Relaxed point defects in Nb2MoO8 (P1)

Each is one defect in a periodic cell, named by the atoms that it adds and removes. Nearby atoms may have rearranged, and its site needn't be the most stable one. Unless it was free, the lattice is the bulk crystal's, which may come from another functional.

One Nb vacancy (Mo8Nb15O64, net moment 1 μB), relaxed in r2SCAN:
87
Lattice="-7.7345 -7.9602 0 -5.7822 0.0725 10.0908 -17.3334 4.0604 10.0897" pbc="T T T"
O -7.712 -3.707 2.119
O -3.868 0.247 2.077
O -9.702 -5.653 2.639
Nb -5.808 -3.454 2.639
O -5.835 -1.666 2.662
Nb -9.637 -7.429 2.763
O -5.507 0.352 4.446
O -9.546 -3.642 4.498
Mo -5.581 0.673 6.183
O -16.832 -5.66 6.321
O -13.61 -5.597 6.306
O -11.433 -3.748 6.297
Mo -9.328 -3.343 6.348
O -13.03 -1.574 6.304
O -11.359 0.68 6.268
O -9.376 -5.608 6.375
O -7.595 -3.435 6.412
Mo -13.113 -3.294 6.351
O -9.602 -1.641 6.378
O -5.494 -1.608 6.376
Mo -9.196 0.604 6.386
O -15.272 -3.252 6.456
O -7.442 0.17 6.639
O -11.716 -7.429 6.799
O -13.378 0.306 8.147
O -17.378 -3.789 8.154
O -9.648 -3.7 8.194
O -13.397 -3.595 8.159
O -9.667 0.33 8.161
O -5.95 -0.41 9.146
O -13.45 -5.668 9.949
Nb -17.368 -3.993 10.027
O -17.307 -1.794 10.001
O -9.526 -1.721 10.034
Nb -13.54 0.099 10.028
O -17.345 -5.775 10.105
Nb -13.499 -3.964 10.053
Nb -9.664 -3.925 10.064
O -21.159 -1.706 10.119
O -13.592 -1.656 10.08
Nb -17.35 -0.059 10.101
Nb -9.629 0.05 10.07
O -13.441 2.26 10.087
Nb -21.239 -3.913 10.152
O -15.445 -3.726 10.549
O -11.569 0.256 10.529
O -15.46 0.413 10.543
O -19.236 -3.689 10.584
O -11.545 -3.622 10.571
O -19.231 0.334 10.551
O -7.709 0.38 10.611
O -23.039 -3.704 10.71
O -17.336 -3.627 12.227
O -21.19 0.402 12.231
O -17.323 0.423 12.2
O -13.502 0.377 12.193
O -21.127 -3.613 12.278
Nb -23.202 -3.347 12.622
Nb -11.539 0.606 12.567
O -19.267 -5.597 12.687
O -25.094 -3.586 12.736
Nb -15.438 -3.382 12.69
Nb -19.265 -3.336 12.731
O -23.116 -1.561 12.679
O -15.452 -1.591 12.664
O -19.213 -1.549 12.682
Nb -19.285 0.625 12.716
Nb -15.395 0.611 12.737
O -19.271 2.406 12.685
O -15.4 2.376 12.808
O -19.285 -3.562 14.614
O -22.926 -3.507 14.648
O -15.19 0.333 14.649
O -23.079 0.418 14.642
O -19.244 0.42 14.601
O -27.303 -3.564 14.724
O -24.979 -3.598 16.318
Mo -22.783 -3.167 16.419
Mo -18.881 0.765 16.422
Mo -26.667 -3.269 16.503
O -21.073 0.383 16.487
Mo -22.771 0.728 16.474
O -19.234 2.445 16.462
O -23.136 -1.477 16.555
O -26.877 -3.58 18.313
O -23.079 0.56 18.397
O -23.939 3.257 20.162
